Relaxed surfaces of AlNaO2 (Pna21)

Miller indices refer to the conventional cell with roughly a = 5.4 Å, b = 7.0 Å, c = 5.2 Å. A slab's termination, or an adsorbate's site, needn't be the most stable one. Unless it was free, the lattice is the bulk crystal's, which may come from another functional.

A (100) slab (8 Al, 8 Na and 16 O atoms), relaxed in r2SCAN:
32
Lattice="5.2016 0 0 0 7.0078 0 0 0 24.2231" pbc="T T F"
Na 2.514 4.495 7.411
O 4.777 4.71 7.516
O 4.364 0.598 8.24
Al 2.696 0.818 8.36
Na 5.105 2.76 8.4
O 1.72 6.455 8.398
Al 5.18 6.034 8.496
O 2.218 2.416 8.747
O 4.866 5.767 10.246
Al 2.613 2.687 10.488
Na 2.54 5.974 10.584
O 4.326 2.961 10.68
Na 5.13 0.864 10.951
O 1.719 4.011 11.136
Al 0.007 4.366 11.227
O 2.243 1.147 11.271
Al 2.608 0.862 12.997
O 4.844 4.651 12.953
O 4.319 0.507 13.087
Na 2.529 4.367 13.272
O 1.725 6.465 13.544
Na 5.141 2.47 13.639
Al 0.012 6.191 13.735
O 2.265 2.263 13.977
O 4.819 5.92 15.476
Al 2.579 2.53 15.727
O 4.321 2.951 15.825
Na 2.505 6.264 15.824
Al 0.095 4.322 15.863
O 1.763 4.102 15.983
O 2.176 1.206 16.707
Na 5.115 0.991 16.812

A (110) slab (24 Al, 24 Na and 48 O atoms), relaxed in r2SCAN with the first 34 atoms held:
96
Lattice="8.8389 0 0 0 10.4033 0 0 0 27.6323" pbc="T T F"
Na 0.044 0.08 11.681
Na 0.044 5.281 11.681
O 8.787 2.965 12.132
O 8.787 8.166 12.132
Al 7.061 2.591 12.202
Al 7.061 7.792 12.202
O 6.892 0.867 12.527
O 6.892 6.069 12.527
Al 3.049 5.191 12.732
Al 3.049 10.393 12.732
O 2.691 3.468 12.812
O 2.691 8.669 12.812
O 1.601 0.867 13.197
O 1.601 6.069 13.197
Al 1.243 2.591 13.277
Al 1.243 7.792 13.277
O 6.239 3.468 13.482
O 6.239 8.669 13.482
Al 6.07 5.191 13.807
Al 6.07 10.393 13.807
O 4.345 0.364 13.877
O 4.345 5.566 13.877
Na 4.248 2.681 14.328
Na 4.248 7.882 14.328
Na 0.271 0.08 14.903
O 0.732 2.965 14.926
Na 0.271 5.281 14.903
O 0.732 8.166 14.926
O 6.844 0.364 15.354
Na 7.304 2.681 15.377
O 6.844 5.566 15.354
Na 7.304 7.882 15.377
Na 3.327 0.08 15.952
Na 3.327 5.281 15.952
Na 5.556 5.259 7.329
O 5.54 7.873 7.784
O 5.524 3.03 7.887
O 3.569 0.786 8.226
O 3.54 5.954 8.193
Al 4.005 2.4 8.317
Al 3.963 7.598 8.291
O 8.34 3.339 8.513
O 8.311 8.535 8.519
Al 8.56 4.986 8.763
Al 8.498 10.191 8.76
O 7.177 0.811 8.93
O 7.172 5.944 8.866
Al 6.839 7.694 8.933
Al 6.846 2.529 8.951
O 3.008 3.378 9.294
O 3.026 8.58 9.295
Al 2.818 5.102 9.545
Al 2.827 10.316 9.524
O 1.083 0.236 9.58
O 1.094 5.494 9.614
Na 1.041 2.524 10.092
Na 1.039 7.795 10.103
Na 5.808 0.031 10.642
O 6.321 2.927 10.598
O 6.321 8.093 10.58
Na 5.821 5.224 10.714
O 3.558 0.363 11.054
O 3.574 5.572 11.05
Na 4.118 2.616 11.365
Na 4.119 7.835 11.356
O 3.235 2.892 16.305
O 3.249 8.158 16.356
Al 1.51 2.556 16.5
Al 1.523 7.798 16.505
O 1.261 0.83 16.743
O 1.319 6.069 16.684
O 5.94 3.469 17.041
O 6.018 8.638 16.999
Al 6.324 10.364 16.976
Al 6.338 5.196 17.056
O 4.883 0.829 17.408
O 4.899 6.116 17.499
Al 4.495 2.564 17.56
Al 4.53 7.862 17.601
O 0.68 3.459 17.725
O 0.707 8.684 17.787
Al 0.62 5.204 18.086
O 7.704 5.535 18.088
Al 0.478 0.028 18.152
O 7.543 0.306 18.186
Na 7.612 7.717 18.463
Na 7.546 2.685 18.554
Na 3.274 0.379 19.102
O 3.948 2.805 19.166
O 4.166 8.538 19.158
Na 3.743 5.084 19.293
O 1.542 5.582 19.495
O 1.17 0.596 19.613
Na 2.04 7.828 19.643
Na 5.799 10.027 19.643
Na 1.776 2.853 19.736

A (011) slab (12 Al, 12 Na and 24 O atoms), relaxed in r2SCAN with the first 16 atoms held:
48
Lattice="5.3867 0 0 0 8.7273 0 0 0 26.3441" pbc="T T F"
O 2.032 3.716 11.587
O 0.662 8.08 11.587
Al 0.335 3.229 11.691
Al 2.359 7.593 11.691
O 3.355 0.221 12.231
O 4.725 4.585 12.231
Al 5.052 0.262 12.728
Al 3.028 4.626 12.728
O 0.179 1.935 12.877
O 2.514 6.299 12.877
Na 2.331 1.715 13.694
Na 0.363 6.078 13.694
O 2.873 3.865 14.31
O 5.207 8.229 14.31
Na 5.024 3.147 14.757
Na 3.056 7.511 14.757
O 0.625 2.423 7.432
O 2.069 6.787 7.432
Al 2.219 2.086 7.816
Al 0.474 6.45 7.816
O 3.333 3.312 8.119
O 4.747 7.675 8.119
Al 5.027 3.346 8.523
Al 3.053 7.71 8.523
O 2.539 0.656 8.678
O 0.155 5.019 8.678
Na 0.313 0.48 9.479
Na 2.38 4.843 9.479
O 5.221 2.618 10.121
O 2.859 6.981 10.121
Na 3.101 1.88 10.678
Na 4.979 6.243 10.678
O 2.033 0.609 15.75
O 0.66 4.972 15.75
Al 0.335 0.127 15.873
Al 2.358 4.49 15.873
O 4.729 1.478 16.423
O 3.351 5.841 16.423
Al 3.017 1.48 16.977
O 2.524 3.181 17.036
Al 5.063 5.844 16.977
O 0.169 7.544 17.036
Na 0.382 3.063 17.723
Na 2.312 7.427 17.723
O 2.867 0.701 18.514
O 5.213 5.065 18.514
Na 4.951 0.024 18.834
Na 3.129 4.388 18.834

A (010) slab (8 Al, 8 Na and 16 O atoms), relaxed in r2SCAN:
32
Lattice="5.2016 0 0 0 5.3867 0 0 0 27.754" pbc="T T F"
Na 5.137 3.01 7.541
O 2.221 3.281 7.498
Al 2.689 4.778 8.051
O 4.33 5.249 8.068
O 1.732 0.215 9.212
Al 0.001 0.376 9.499
Na 2.532 2.255 9.477
O 4.84 2.069 9.814
O 4.819 4.766 10.909
Al 0.004 3.065 11.22
Na 2.51 5.046 11.323
O 1.726 2.907 11.567
O 4.328 2.556 12.66
Na 5.114 0.406 12.99
Al 2.606 2.402 12.997
O 2.231 0.71 13.35
O 2.231 3.404 14.404
Na 5.114 3.1 14.764
Al 2.606 5.095 14.757
O 4.328 5.249 15.094
O 1.726 0.213 16.187
Na 2.51 2.353 16.431
Al 0.004 0.371 16.534
O 4.819 2.073 16.845
O 4.84 4.762 17.94
Al 0.001 3.07 18.255
Na 2.532 4.949 18.277
O 1.732 2.908 18.542
Al 2.689 2.085 19.703
O 4.33 2.556 19.686
Na 5.137 0.317 20.213
O 2.221 0.587 20.256

A (110) slab (24 Al, 24 Na and 48 O atoms), relaxed in r2SCAN:
96
Lattice="5.2016 0 0 0 17.6777 0 0 0 28.1057" pbc="T T F"
Na 5.058 14.322 7.456
O 2.096 14.846 7.568
Na 2.484 12.644 7.791
O 4.79 12.105 7.921
Na 0.059 9.69 8.178
Na 5.187 17.491 8.271
O 2.179 17.561 8.82
Al 2.526 15.787 8.931
O 2.196 8.912 8.981
O 4.376 6.942 9.312
O 4.277 15.754 9.315
Al 2.745 7.375 9.4
O 1.808 2.718 9.464
Al 5.158 11.961 9.593
O 4.362 1.581 9.738
Al 0.17 2.931 9.76
O 1.685 11.593 9.786
Al 2.621 1.178 9.852
Al 2.613 10.2 10.181
O 4.333 10.485 10.19
O 1.792 6.297 10.321
O 1.679 15.223 10.395
O 4.92 4.356 10.595
Al 0.059 6.116 10.567
Al 5.163 14.974 10.607
O 4.788 13.259 10.728
Na 2.616 4.244 10.966
Na 2.482 13.231 11.131
Na 5.139 0.19 11.553
O 2.264 0.855 11.562
Na 5.154 9.159 11.752
O 2.267 9.493 11.793
O 4.841 6.816 12.134
O 4.75 15.739 12.164
Na 2.497 16.204 12.194
Na 2.549 7.329 12.338
Na 5.087 12.177 12.716
Na 5.154 3.362 12.775
Al 2.625 1.53 13.146
O 2.241 3.272 13.125
O 2.219 12.034 13.192
Al 2.615 10.333 13.329
O 4.351 1.375 13.481
O 4.335 10.158 13.703
Al 0.008 6.335 13.799
Al 5.161 15.178 13.779
O 1.72 5.97 13.891
O 1.679 14.802 13.85
O 4.321 4.888 14.214
Al 2.609 4.523 14.307
Al 2.56 13.358 14.327
O 4.28 13.734 14.255
O 1.734 0.7 14.403
O 1.75 9.483 14.625
Al 0.014 0.525 14.777
O 4.819 16.501 14.914
O 4.841 7.586 14.981
Al 0.024 9.328 14.96
Na 2.553 7.496 15.33
Na 2.486 16.358 15.389
Na 5.15 3.529 15.768
Na 5.097 12.332 15.912
O 2.149 12.797 15.941
O 2.24 4.042 15.972
O 4.868 1.365 16.312
Na 2.553 1.699 16.353
O 4.865 10.003 16.544
Na 2.538 10.668 16.552
Na 5.083 15.305 16.975
Na 0.015 6.614 17.14
O 2.187 15.276 17.378
Al 2.66 4.741 17.538
O 2.32 6.501 17.511
Al 2.562 13.562 17.499
O 4.28 13.312 17.71
O 4.393 4.561 17.785
O 1.732 0.373 17.916
Al 0.012 0.658 17.925
Al 2.771 7.927 18.346
Al 0.02 9.679 18.253
O 4.286 16.943 18.32
O 1.761 9.277 18.367
Al 2.557 16.574 18.513
O 4.409 8.14 18.642
Al 0.145 3.483 18.705
O 1.775 3.916 18.794
O 1.676 12.782 18.791
O 4.797 1.946 19.124
Al 5.127 12.748 19.175
O 4.78 10.975 19.286
Na 2.586 11.044 19.835
Na 2.659 1.168 19.927
O 2.189 16.43 20.185
Na 5.085 15.892 20.314
O 4.697 13.69 20.538
Na 2.457 14.214 20.649
